Relaxed structures from a DFT study of Hf in place of Al at the 180° domain wall on (21-30) in wurtzite AlN

They can include metastable forms and reference structures, such as a clean host or a free molecule. Learned potentials proposed many of the starting structures, and made any amorphous part.

The defect with the wall at one place (Al107HfN108, charge +1), relaxed in r2SCAN+rVV10:
216
Lattice="9.8285 0 0 0 8.3758 0 -0.0001 2.9919 28.0527" pbc="T T T"
N 2.589 0.242 0.386
N 7.502 0.244 0.389
Al 4.513 0.256 0.4
Al 9.426 0.255 0.406
N 0.132 2.025 0.733
Al 2.056 2.011 0.741
N 5.044 2.026 0.731
Al 6.969 2.012 0.742
N 2.586 5.635 1.424
Al 4.514 5.639 1.439
N 7.499 5.636 1.426
Al 9.428 5.639 1.442
Al 2.039 7.417 1.748
Al 6.952 7.417 1.75
N 0.145 7.423 1.754
N 5.058 7.424 1.752
N 2.6 2.64 2.441
Al 4.496 2.639 2.442
N 7.514 2.641 2.442
Al 9.411 2.639 2.442
N 0.143 4.428 2.787
Al 2.041 4.432 2.783
N 5.057 4.428 2.786
Al 6.955 4.432 2.784
N 2.597 8.023 3.473
Al 4.498 8.025 3.481
N 7.511 8.023 3.474
Al 9.412 8.025 3.482
N 0.14 1.442 3.82
Al 2.042 1.439 3.822
N 5.054 1.442 3.82
Al 6.956 1.439 3.823
N 2.598 5.029 4.508
Al 4.499 5.029 4.513
N 7.512 5.029 4.509
Al 9.413 5.029 4.513
N 0.141 6.823 4.852
Al 2.044 6.823 4.851
N 5.054 6.823 4.852
Al 6.957 6.823 4.851
N 2.598 2.039 5.546
Al 4.501 2.039 5.546
N 7.512 2.039 5.546
Al 9.415 2.039 5.546
N 0.141 3.833 5.889
Al 2.042 3.833 5.884
N 5.055 3.833 5.889
Al 6.956 3.833 5.884
N 2.598 7.421 6.578
Al 4.499 7.423 6.575
N 7.512 7.421 6.577
Al 9.414 7.423 6.574
N 0.14 0.839 6.924
Al 2.041 0.837 6.916
N 5.054 0.839 6.925
Al 6.955 0.837 6.916
N 2.601 4.434 7.611
Al 4.498 4.43 7.614
N 7.515 4.434 7.612
Al 9.412 4.43 7.613
N 0.143 6.222 7.953
Al 2.04 6.223 7.955
N 5.057 6.222 7.956
Al 6.953 6.223 7.954
N 2.602 1.438 8.646
Al 4.496 1.445 8.65
N 7.516 1.439 8.646
Al 9.41 1.445 8.648
N 0.13 3.226 8.97
Al 2.058 3.222 8.957
N 5.042 3.227 8.973
Al 6.97 3.223 8.957
N 2.589 6.836 9.666
N 7.501 6.838 9.664
Al 4.513 6.851 9.656
Al 9.426 6.852 9.65
N 0.133 8.618 10.011
Al 2.057 8.606 9.998
N 5.045 8.619 10.014
Al 6.969 8.607 9.998
Al 0.232 3.845 10.762
N 2.156 3.832 10.77
Al 5.146 3.845 10.768
N 7.07 3.833 10.77
Al 2.692 5.601 11.106
N 4.614 5.615 11.115
Al 7.603 5.602 11.103
N 9.528 5.614 11.104
Al 0.232 9.228 11.804
N 2.159 9.225 11.811
Al 5.146 9.229 11.81
N 7.073 9.226 11.81
Al 2.708 2.63 12.116
N 4.602 2.639 12.139
Al 7.621 2.631 12.114
N 9.515 2.636 12.13
Al 0.253 6.231 12.789
N 2.149 6.23 12.825
Al 5.164 6.23 12.808
N 7.059 6.231 12.819
Al 2.709 8.022 13.154
N 4.605 8.019 13.175
Al 7.619 8.021 13.151
N 9.518 8.013 13.166
Al 0.251 3.237 13.839
N 2.151 3.237 13.861
Al 5.166 3.24 13.853
N 7.068 3.238 13.86
Al 2.711 5.029 14.188
N 4.609 5.033 14.207
Al 7.619 5.033 14.18
N 9.523 5.035 14.175
Al 0.253 8.612 14.873
N 2.152 8.617 14.9
Al 5.165 8.619 14.888
N 7.067 8.616 14.895
Al 2.712 2.036 15.223
N 4.611 2.039 15.243
Al 7.618 2.031 15.22
N 9.523 2.022 15.219
Al 0.259 5.645 15.859
N 2.159 5.629 15.936
Al 5.165 5.641 15.914
N 7.062 5.642 15.917
Al 2.712 7.429 16.273
N 4.61 7.428 16.285
Al 7.62 7.431 16.269
N 9.531 7.425 16.288
Al 0.261 2.607 16.914
N 2.161 2.643 16.97
Al 5.164 2.625 16.961
N 7.062 2.625 16.963
N 9.486 4.395 17.177
Al 2.749 4.427 17.285
N 4.647 4.437 17.324
Al 7.572 4.418 17.252
N 2.159 8.026 18.018
Al 5.167 8.032 17.998
N 7.066 8.038 18.002
Al 0.26 8.082 17.988
Al 2.715 9.827 18.358
N 4.611 9.82 18.361
Al 7.62 9.83 18.354
N 9.531 9.86 18.356
Hf 0.144 5.032 19.05
N 2.2 5.032 19.051
Al 5.201 5.031 19.052
N 7.168 5.031 19.051
N 4.648 6.826 19.399
Al 2.749 6.859 19.407
Al 7.572 6.891 19.415
N 9.489 6.977 19.43
Al 0.259 10.363 20.122
N 2.16 10.416 20.095
Al 5.167 10.399 20.093
N 7.066 10.395 20.093
N 4.647 3.837 20.436
Al 2.748 3.817 20.466
Al 7.572 3.795 20.493
N 9.487 3.744 20.553
N 2.161 7.423 21.128
N 7.062 7.427 21.148
Al 5.164 7.426 21.153
Al 0.261 7.457 21.188
Al 2.716 9.222 21.496
N 4.612 9.22 21.48
Al 7.619 9.218 21.502
N 9.524 9.219 21.512
Al 0.259 4.416 22.247
N 2.159 4.426 22.168
Al 5.164 4.434 22.194
N 7.061 4.431 22.189
Al 2.711 6.226 22.529
N 4.609 6.226 22.516
Al 7.62 6.225 22.533
N 9.529 6.218 22.514
Al 0.251 9.819 23.244
N 2.153 9.816 23.21
Al 5.164 9.817 23.223
N 7.067 9.819 23.213
Al 2.713 3.231 23.571
N 4.609 3.235 23.555
Al 7.619 3.233 23.58
N 9.522 3.231 23.59
N 2.15 6.821 24.241
N 7.068 6.822 24.245
Al 0.249 6.824 24.265
Al 5.165 6.825 24.256
Al 2.709 8.614 24.599
N 4.609 8.617 24.589
Al 7.621 8.615 24.602
N 9.522 8.614 24.597
Al 0.252 3.831 25.319
N 2.149 3.836 25.281
Al 5.162 3.832 25.3
N 7.059 3.836 25.287
Al 2.709 5.625 25.64
N 4.605 5.625 25.623
Al 7.621 5.625 25.643
N 9.518 5.624 25.628
Al 0.251 9.221 26.34
N 2.145 9.215 26.313
Al 5.165 9.223 26.333
N 7.059 9.216 26.315
Al 2.69 10.999 26.644
N 4.616 11.004 26.641
Al 7.602 11 26.648
N 9.531 11.001 26.652
N 2.157 6.239 27.334
N 7.07 6.24 27.336
Al 0.233 6.253 27.345
Al 5.146 6.253 27.341
Al 2.69 8.008 27.683
N 4.613 8.021 27.68
Al 7.603 8.009 27.684
N 9.527 8.02 27.684

The defect with the wall at one place (Al107HfN108, charge +1), relaxed in r2SCAN+rVV10:
216
Lattice="9.8285 0 0 0 8.3758 0 -0.0001 2.9919 28.0527" pbc="T T T"
N 2.598 0.244 0.372
N 7.511 0.243 0.372
Al 4.521 0.256 0.37
Al 9.435 0.255 0.364
N 0.14 2.025 0.706
Al 2.065 2.013 0.705
N 5.054 2.025 0.717
Al 6.976 2.011 0.708
N 2.594 5.636 1.413
Al 4.522 5.64 1.412
N 7.509 5.635 1.413
Al 9.436 5.639 1.407
N 0.153 7.423 1.732
Al 2.047 7.417 1.717
N 5.066 7.425 1.742
Al 6.96 7.417 1.718
N 2.609 2.642 2.421
Al 4.504 2.641 2.41
N 7.519 2.641 2.426
Al 9.415 2.641 2.391
N 0.15 4.423 2.768
Al 2.049 4.431 2.753
N 5.063 4.429 2.777
Al 6.96 4.432 2.756
Al 9.418 8.023 3.441
N 2.601 8.024 3.462
Al 4.502 8.026 3.455
N 7.517 8.023 3.463
N 0.146 1.446 3.777
Al 2.049 1.443 3.782
N 5.06 1.444 3.809
Al 6.958 1.439 3.79
N 2.602 5.026 4.497
Al 4.503 5.03 4.49
N 7.516 5.027 4.502
Al 9.416 5.022 4.475
N 0.145 6.808 4.821
Al 2.051 6.818 4.822
N 5.058 6.825 4.845
Al 6.957 6.822 4.825
N 7.51 2.039 5.538
N 2.607 2.052 5.52
Al 4.504 2.052 5.516
Al 9.41 2.056 5.461
N 0.139 3.835 5.89
Al 2.048 3.841 5.871
N 5.059 3.839 5.886
Al 6.958 3.84 5.874
Al 9.408 7.393 6.516
N 2.607 7.412 6.565
Al 4.505 7.411 6.564
N 7.508 7.429 6.572
N 0.183 0.806 6.779
Al 2.097 0.828 6.854
N 5.022 0.848 6.926
Al 6.92 0.838 6.887
N 2.603 4.448 7.604
Al 4.502 4.442 7.6
N 7.51 4.436 7.62
Al 9.41 4.492 7.59
Al 2.049 6.24 7.955
N 5.058 6.231 7.963
Al 6.955 6.237 7.96
N 0.138 6.27 7.958
N 2.501 1.441 8.653
Al 4.468 1.441 8.653
N 7.469 1.442 8.653
Hf 9.526 1.443 8.652
N 5.021 3.236 9.001
Al 2.096 3.301 9.016
Al 6.92 3.269 9.008
N 0.181 3.387 9.031
N 2.603 6.805 9.694
Al 4.502 6.809 9.695
N 7.509 6.827 9.697
Al 9.41 6.774 9.724
N 5.021 8.623 10.037
Al 2.096 8.582 10.094
Al 6.92 8.603 10.068
N 0.183 8.53 10.155
N 2.607 3.837 10.75
N 7.508 3.833 10.73
Al 4.505 3.836 10.755
Al 9.407 3.867 10.789
N 0.145 5.629 11.113
Al 2.049 5.628 11.104
N 5.057 5.63 11.082
Al 6.953 5.632 11.097
N 2.607 9.217 11.79
Al 4.504 9.22 11.796
N 7.51 9.212 11.769
Al 9.41 9.201 11.848
N 0.14 2.628 12.116
Al 2.049 2.635 12.134
N 5.059 2.636 12.118
Al 6.957 2.636 12.131
N 2.602 6.229 12.815
Al 4.505 6.226 12.825
N 7.515 6.226 12.812
Al 9.417 6.229 12.845
N 0.146 8.016 13.192
Al 2.049 8.018 13.182
N 5.059 8.021 13.156
Al 6.955 8.017 13.172
N 2.6 3.232 13.846
N 7.518 3.231 13.843
Al 4.503 3.235 13.858
Al 9.419 3.234 13.866
N 0.146 5.024 14.199
Al 2.047 5.025 14.203
N 5.058 5.027 14.19
Al 6.959 5.024 14.2
N 2.609 8.622 14.888
Al 4.505 8.618 14.901
N 7.519 8.622 14.883
Al 9.416 8.617 14.92
N 0.149 2.034 15.23
Al 2.047 2.035 15.244
N 5.063 2.035 15.224
Al 6.959 2.035 15.241
N 2.609 5.626 15.917
Al 4.503 5.632 15.935
N 7.523 5.625 15.914
Al 9.417 5.631 15.941
Al 2.065 7.41 16.25
N 5.051 7.413 16.243
Al 6.977 7.409 16.245
N 0.137 7.411 16.253
N 2.597 2.65 16.938
N 7.511 2.649 16.936
Al 4.521 2.663 16.943
Al 9.435 2.663 16.947
N 0.14 4.43 17.285
Al 2.064 4.419 17.286
N 5.054 4.431 17.281
Al 6.977 4.418 17.284
N 2.166 8.022 18.044
N 7.078 8.02 18.04
Al 0.241 8.033 18.06
Al 5.154 8.033 18.054
Al 2.699 9.79 18.396
N 4.623 9.804 18.385
Al 7.611 9.789 18.395
N 9.536 9.803 18.387
Al 0.239 5.041 19.096
N 2.168 5.038 19.08
Al 5.153 5.041 19.094
N 7.081 5.037 19.079
Al 2.715 6.819 19.404
N 4.609 6.825 19.406
Al 7.628 6.819 19.403
N 9.522 6.825 19.409
Al 0.256 10.417 20.097
N 2.153 10.418 20.096
Al 5.171 10.417 20.096
N 7.067 10.418 20.096
Al 2.712 3.834 20.438
N 4.61 3.83 20.441
Al 7.626 3.834 20.437
N 9.524 3.83 20.441
Al 0.255 7.427 21.137
N 2.156 7.425 21.129
Al 5.169 7.427 21.136
N 7.07 7.425 21.128
Al 2.711 9.217 21.477
N 4.613 9.22 21.474
Al 7.625 9.217 21.477
N 9.527 9.219 21.475
Al 0.254 4.431 22.168
N 2.155 4.431 22.163
Al 5.168 4.431 22.168
N 7.069 4.431 22.163
Al 2.71 6.225 22.506
N 4.612 6.225 22.507
Al 7.623 6.225 22.506
N 9.526 6.225 22.507
Al 0.252 9.817 23.201
N 2.155 9.817 23.201
Al 5.167 9.817 23.201
N 7.069 9.817 23.201
Al 2.711 3.235 23.539
N 4.612 3.235 23.544
Al 7.625 3.235 23.538
N 9.526 3.235 23.543
Al 0.254 6.825 24.228
N 2.156 6.823 24.232
Al 5.168 6.825 24.23
N 7.07 6.823 24.232
Al 2.712 8.615 24.571
N 4.613 8.617 24.58
Al 7.626 8.615 24.571
N 9.527 8.617 24.579
Al 0.255 3.832 25.268
N 2.153 3.837 25.267
Al 5.169 3.832 25.269
N 7.066 3.836 25.266
Al 2.714 5.626 25.609
N 4.61 5.624 25.611
Al 7.627 5.625 25.61
N 9.524 5.624 25.608
Al 0.257 9.223 26.303
N 2.151 9.217 26.301
Al 5.171 9.223 26.305
N 7.065 9.216 26.301
Al 2.697 11.001 26.612
N 4.625 11.005 26.628
Al 7.609 11.001 26.612
N 9.537 11.004 26.625
N 2.166 6.241 27.319
N 7.079 6.239 27.32
Al 0.242 6.254 27.305
Al 5.154 6.253 27.311
Al 2.698 8.009 27.653
N 4.622 8.022 27.669
Al 7.611 8.008 27.653
N 9.535 8.02 27.666

The defect with the wall at one place (Al107HfN108, charge +1), relaxed in r2SCAN+rVV10:
216
Lattice="9.8285 0 0 0 8.3758 0 -0.0001 2.9919 28.0527" pbc="T T T"
N 2.593 0.243 0.377
N 7.507 0.243 0.377
Al 4.517 0.255 0.382
Al 9.431 0.255 0.382
N 0.136 2.024 0.722
Al 2.06 2.011 0.723
N 5.05 2.025 0.723
Al 6.974 2.011 0.724
N 2.591 5.636 1.416
Al 4.519 5.639 1.422
N 7.505 5.636 1.416
Al 9.433 5.639 1.421
N 0.149 7.423 1.742
Al 2.043 7.417 1.73
N 5.063 7.423 1.743
Al 6.957 7.417 1.731
N 2.605 2.64 2.432
Al 4.501 2.638 2.424
N 7.519 2.64 2.433
Al 9.416 2.638 2.423
N 0.148 4.427 2.774
Al 2.046 4.431 2.764
N 5.062 4.427 2.777
Al 6.959 4.432 2.765
N 2.602 8.022 3.465
Al 4.503 8.024 3.464
N 7.516 8.023 3.465
Al 9.417 8.024 3.462
N 0.145 1.44 3.809
Al 2.047 1.438 3.804
N 5.059 1.441 3.812
Al 6.961 1.438 3.805
N 2.603 5.029 4.498
Al 4.504 5.029 4.495
N 7.516 5.029 4.499
Al 9.417 5.029 4.491
N 0.145 6.822 4.842
Al 2.048 6.822 4.834
N 5.059 6.822 4.845
Al 6.962 6.823 4.835
N 2.602 2.038 5.537
Al 4.505 2.038 5.529
N 7.516 2.038 5.538
Al 9.419 2.038 5.525
N 0.146 3.832 5.871
Al 2.047 3.833 5.863
N 5.059 3.832 5.88
Al 6.959 3.833 5.864
N 2.602 7.419 6.571
Al 4.504 7.422 6.56
N 7.516 7.42 6.572
Al 9.418 7.422 6.556
N 0.143 0.838 6.913
Al 2.044 0.835 6.897
N 5.06 0.839 6.918
Al 6.96 0.837 6.901
N 2.608 4.435 7.598
Al 4.503 4.431 7.595
N 7.518 4.434 7.6
Al 9.415 4.429 7.581
N 0.147 6.216 7.944
Al 2.044 6.221 7.94
Al 6.957 6.222 7.941
N 5.061 6.222 7.952
N 2.608 1.436 8.636
Al 4.501 1.443 8.634
N 7.519 1.44 8.645
Al 9.415 1.443 8.628
N 0.144 3.228 8.936
Al 2.073 3.221 8.933
Al 6.967 3.226 8.938
N 5.039 3.228 8.967
Al 4.514 6.847 9.647
Al 9.428 6.844 9.634
N 2.591 6.829 9.661
N 7.506 6.836 9.661
N 0.147 8.603 9.985
Al 2.072 8.601 9.979
N 5.04 8.618 10.01
Al 6.964 8.602 9.986
Al 0.237 3.864 10.698
N 2.159 3.832 10.766
N 7.062 3.85 10.754
Al 5.146 3.857 10.754
Al 2.693 5.607 11.11
N 4.613 5.62 11.12
Al 7.6 5.614 11.109
N 9.532 5.619 11.124
Al 0.237 9.198 11.761
N 2.164 9.229 11.805
Al 5.143 9.216 11.809
N 7.063 9.214 11.806
N 9.474 2.601 11.991
Al 2.744 2.626 12.093
N 4.635 2.643 12.144
Al 7.572 2.619 12.063
N 2.151 6.234 12.836
Al 5.163 6.239 12.814
N 7.058 6.248 12.823
Al 0.257 6.289 12.803
Al 2.709 8.034 13.172
N 4.602 8.023 13.182
Al 7.615 8.037 13.171
N 9.522 8.062 13.178
Hf 0.14 3.241 13.868
N 2.195 3.239 13.868
Al 5.198 3.239 13.872
N 7.163 3.239 13.869
N 4.643 5.033 14.218
Al 2.744 5.064 14.226
Al 7.568 5.097 14.235
N 9.484 5.184 14.249
Al 0.256 8.57 14.943
N 2.155 8.621 14.913
Al 5.163 8.604 14.915
N 7.062 8.601 14.913
Al 2.743 2.023 15.283
N 4.644 2.043 15.253
Al 7.568 2.003 15.31
N 9.484 1.953 15.369
N 2.158 5.629 15.946
Al 5.161 5.632 15.971
N 7.058 5.634 15.967
Al 0.258 5.663 16.006
Al 2.712 7.428 16.314
N 4.608 7.426 16.299
Al 7.616 7.425 16.321
N 9.521 7.425 16.33
N 2.157 2.632 16.986
Al 5.162 2.64 17.012
N 7.06 2.637 17.007
Al 0.257 2.623 17.065
Al 2.709 4.432 17.348
N 4.607 4.432 17.335
N 9.527 4.425 17.333
Al 7.618 4.431 17.351
N 2.152 8.022 18.028
Al 5.163 8.022 18.04
N 7.065 8.024 18.031
Al 0.25 8.026 18.061
Al 2.711 9.812 18.392
N 4.608 9.816 18.373
Al 7.617 9.814 18.401
N 9.521 9.812 18.407
Al 0.248 5.03 19.084
N 2.15 5.029 19.059
Al 5.164 5.031 19.076
N 7.067 5.03 19.063
Al 2.707 6.823 19.42
N 4.608 6.824 19.406
Al 7.619 6.824 19.423
N 9.522 6.821 19.414
Al 0.25 10.414 20.133
N 2.152 10.415 20.101
Al 5.161 10.415 20.114
N 7.062 10.415 20.107
N 4.608 3.834 20.441
N 9.522 3.833 20.447
Al 2.707 3.833 20.454
Al 7.619 3.833 20.457
N 2.15 7.423 21.133
Al 5.162 7.423 21.145
N 7.064 7.423 21.135
Al 0.248 7.422 21.151
Al 2.706 9.216 21.491
N 4.607 9.216 21.48
Al 7.618 9.216 21.494
N 9.521 9.214 21.489
Al 0.248 4.432 22.182
N 2.15 4.432 22.168
Al 5.162 4.432 22.178
N 7.064 4.432 22.169
Al 2.705 6.225 22.522
N 4.607 6.225 22.512
Al 7.619 6.225 22.523
N 9.521 6.224 22.516
Al 0.247 9.815 23.22
N 2.15 9.816 23.206
Al 5.161 9.816 23.215
N 7.063 9.816 23.208
N 4.607 3.235 23.547
N 9.521 3.235 23.549
Al 2.706 3.235 23.552
Al 7.62 3.235 23.554
Al 0.248 6.825 24.246
N 2.15 6.822 24.239
Al 5.162 6.825 24.244
N 7.064 6.822 24.24
Al 2.707 8.614 24.586
N 4.608 8.616 24.585
Al 7.621 8.614 24.587
N 9.522 8.616 24.588
Al 0.25 3.832 25.283
N 2.147 3.836 25.271
Al 5.164 3.832 25.282
N 7.061 3.836 25.272
Al 2.708 5.625 25.625
N 4.605 5.624 25.616
Al 7.622 5.625 25.625
N 9.519 5.623 25.617
Al 0.252 9.222 26.32
N 2.146 9.216 26.307
Al 5.166 9.223 26.318
N 7.06 9.216 26.308
Al 2.691 11.001 26.626
N 4.619 11.004 26.632
Al 7.605 11.001 26.627
N 9.533 11.004 26.633
N 2.16 6.239 27.327
N 7.074 6.239 27.327
Al 0.235 6.252 27.325
Al 5.15 6.252 27.325
Al 2.693 8.008 27.666
N 4.617 8.02 27.672
Al 7.606 8.008 27.666
N 9.53 8.02 27.672

The defect with the wall at one place (Al107HfN108, charge +1), relaxed in r2SCAN+rVV10:
216
Lattice="9.8285 0 0 0 8.3758 0 -0.0001 2.9919 28.0527" pbc="T T T"
N 2.593 0.243 0.377
N 7.507 0.243 0.377
Al 4.516 0.255 0.383
Al 9.431 0.255 0.383
N 0.135 2.025 0.722
Al 2.059 2.011 0.724
N 5.049 2.025 0.722
Al 6.973 2.011 0.723
N 2.59 5.636 1.417
Al 4.518 5.639 1.422
N 7.504 5.636 1.416
Al 9.432 5.639 1.421
N 0.149 7.423 1.742
Al 2.043 7.417 1.731
N 5.063 7.423 1.743
Al 6.956 7.417 1.73
N 2.604 2.64 2.432
Al 4.5 2.639 2.424
N 7.518 2.64 2.432
Al 9.415 2.639 2.422
N 0.147 4.428 2.775
Al 2.045 4.432 2.766
N 5.061 4.428 2.777
Al 6.958 4.432 2.765
N 2.601 8.022 3.465
Al 4.502 8.025 3.464
N 7.515 8.023 3.465
Al 9.416 8.024 3.463
N 0.144 1.44 3.808
Al 2.046 1.439 3.804
N 5.058 1.441 3.81
Al 6.96 1.439 3.803
N 2.601 5.029 4.501
Al 4.502 5.03 4.495
N 7.515 5.03 4.499
Al 9.417 5.03 4.491
N 0.144 6.823 4.844
Al 2.047 6.823 4.835
N 5.058 6.824 4.846
Al 6.961 6.824 4.834
N 2.602 2.038 5.535
Al 4.503 2.038 5.527
N 7.515 2.039 5.535
Al 9.417 2.037 5.523
N 0.145 3.83 5.871
Al 2.047 3.831 5.868
N 5.057 3.832 5.879
Al 6.959 3.832 5.864
N 2.6 7.422 6.574
Al 4.504 7.423 6.563
N 7.515 7.423 6.571
Al 9.418 7.422 6.56
N 0.143 0.841 6.912
Al 2.044 0.841 6.9
N 5.059 0.842 6.916
Al 6.96 0.841 6.9
N 2.6 4.428 7.606
Al 4.5 4.433 7.59
N 7.515 4.431 7.598
Al 9.417 4.432 7.575
N 0.142 6.219 7.948
Al 2.044 6.219 7.935
Al 6.957 6.222 7.932
N 5.057 6.224 7.954
N 2.603 1.443 8.637
Al 4.5 1.439 8.631
N 7.518 1.444 8.642
Al 9.417 1.435 8.627
N 0.148 3.234 8.963
Al 2.048 3.232 8.978
N 5.055 3.232 8.981
Al 6.946 3.235 8.958
N 2.603 6.813 9.678
Al 4.496 6.828 9.671
N 7.52 6.826 9.672
Al 9.414 6.824 9.662
N 0.146 8.595 9.982
Al 2.075 8.601 9.974
N 5.036 8.613 10.004
Al 6.965 8.606 9.976
Al 9.396 3.88 10.618
N 2.604 3.837 10.705
Al 4.533 3.869 10.679
N 7.479 3.864 10.677
Al 2.067 5.609 11.034
Al 6.962 5.636 11.026
N 0.133 5.625 11.055
N 5.042 5.638 11.05
Al 0.241 9.197 11.756
N 2.166 9.22 11.803
Al 5.147 9.215 11.802
N 7.064 9.207 11.798
N 9.489 2.583 12.012
Al 2.745 2.599 12.128
Al 7.545 2.607 12.086
N 4.664 2.632 12.156
Al 5.147 6.248 12.846
Al 0.239 6.297 12.834
N 7.071 6.253 12.84
N 2.162 6.236 12.854
Al 2.712 8.024 13.17
N 4.601 8.028 13.183
Al 7.619 8.032 13.167
N 9.522 8.066 13.179
Hf 0.146 3.241 13.863
N 2.2 3.236 13.869
Al 5.202 3.239 13.869
N 7.159 3.242 13.87
N 4.64 5.029 14.22
Al 2.746 5.064 14.221
Al 7.571 5.099 14.23
N 9.481 5.181 14.25
Al 0.258 8.573 14.944
N 2.157 8.622 14.912
Al 5.166 8.608 14.915
N 7.064 8.603 14.91
Al 2.747 2.021 15.288
N 4.646 2.045 15.255
Al 7.572 2.003 15.311
N 9.486 1.954 15.368
N 2.159 5.626 15.946
Al 5.163 5.631 15.974
N 7.059 5.632 15.967
Al 0.26 5.662 16.008
Al 2.713 7.426 16.312
N 4.609 7.425 16.297
Al 7.616 7.425 16.319
N 9.522 7.425 16.328
N 2.158 2.632 16.987
Al 5.164 2.64 17.013
N 7.061 2.638 17.007
Al 0.258 2.623 17.064
Al 2.71 4.432 17.348
N 4.608 4.432 17.336
N 9.527 4.424 17.333
Al 7.619 4.432 17.351
N 2.153 8.021 18.027
Al 5.164 8.022 18.04
N 7.066 8.024 18.03
Al 0.251 8.025 18.06
Al 2.711 9.811 18.392
N 4.609 9.816 18.373
Al 7.618 9.813 18.4
N 9.522 9.811 18.407
Al 0.249 5.03 19.084
N 2.15 5.029 19.059
Al 5.165 5.031 19.076
N 7.068 5.03 19.063
Al 2.708 6.823 19.42
N 4.609 6.824 19.406
Al 7.619 6.824 19.422
N 9.522 6.821 19.413
Al 0.251 10.414 20.132
N 2.153 10.415 20.101
Al 5.162 10.415 20.114
N 7.063 10.415 20.106
N 4.608 3.834 20.442
N 9.522 3.832 20.447
Al 2.707 3.833 20.454
Al 7.619 3.833 20.457
N 2.151 7.423 21.133
Al 5.163 7.423 21.144
N 7.065 7.423 21.135
Al 0.248 7.422 21.15
Al 2.707 9.215 21.491
N 4.608 9.216 21.48
Al 7.619 9.216 21.494
N 9.521 9.214 21.489
Al 0.248 4.432 22.182
N 2.15 4.432 22.168
Al 5.162 4.432 22.178
N 7.064 4.432 22.169
Al 2.706 6.225 22.522
N 4.607 6.225 22.512
Al 7.619 6.225 22.523
N 9.521 6.224 22.516
Al 0.248 9.815 23.22
N 2.151 9.816 23.206
Al 5.161 9.816 23.215
N 7.064 9.816 23.208
N 4.607 3.235 23.547
N 9.522 3.234 23.549
Al 2.707 3.235 23.552
Al 7.62 3.234 23.553
Al 0.248 6.825 24.246
N 2.15 6.822 24.238
Al 5.162 6.825 24.244
N 7.064 6.822 24.239
Al 2.707 8.614 24.586
N 4.608 8.616 24.585
Al 7.621 8.614 24.587
N 9.522 8.616 24.588
Al 0.25 3.832 25.283
N 2.147 3.836 25.271
Al 5.164 3.832 25.282
N 7.061 3.836 25.272
Al 2.708 5.625 25.625
N 4.605 5.623 25.616
Al 7.622 5.625 25.625
N 9.519 5.623 25.617
Al 0.252 9.222 26.32
N 2.146 9.216 26.307
Al 5.166 9.223 26.318
N 7.06 9.216 26.308
Al 2.691 11.001 26.626
N 4.618 11.004 26.632
Al 7.605 11.001 26.627
N 9.533 11.004 26.633
N 2.16 6.239 27.326
N 7.073 6.239 27.327
Al 0.235 6.252 27.325
Al 5.149 6.252 27.325
Al 2.692 8.008 27.666
N 4.616 8.02 27.672
Al 7.606 8.008 27.666
N 9.53 8.02 27.672
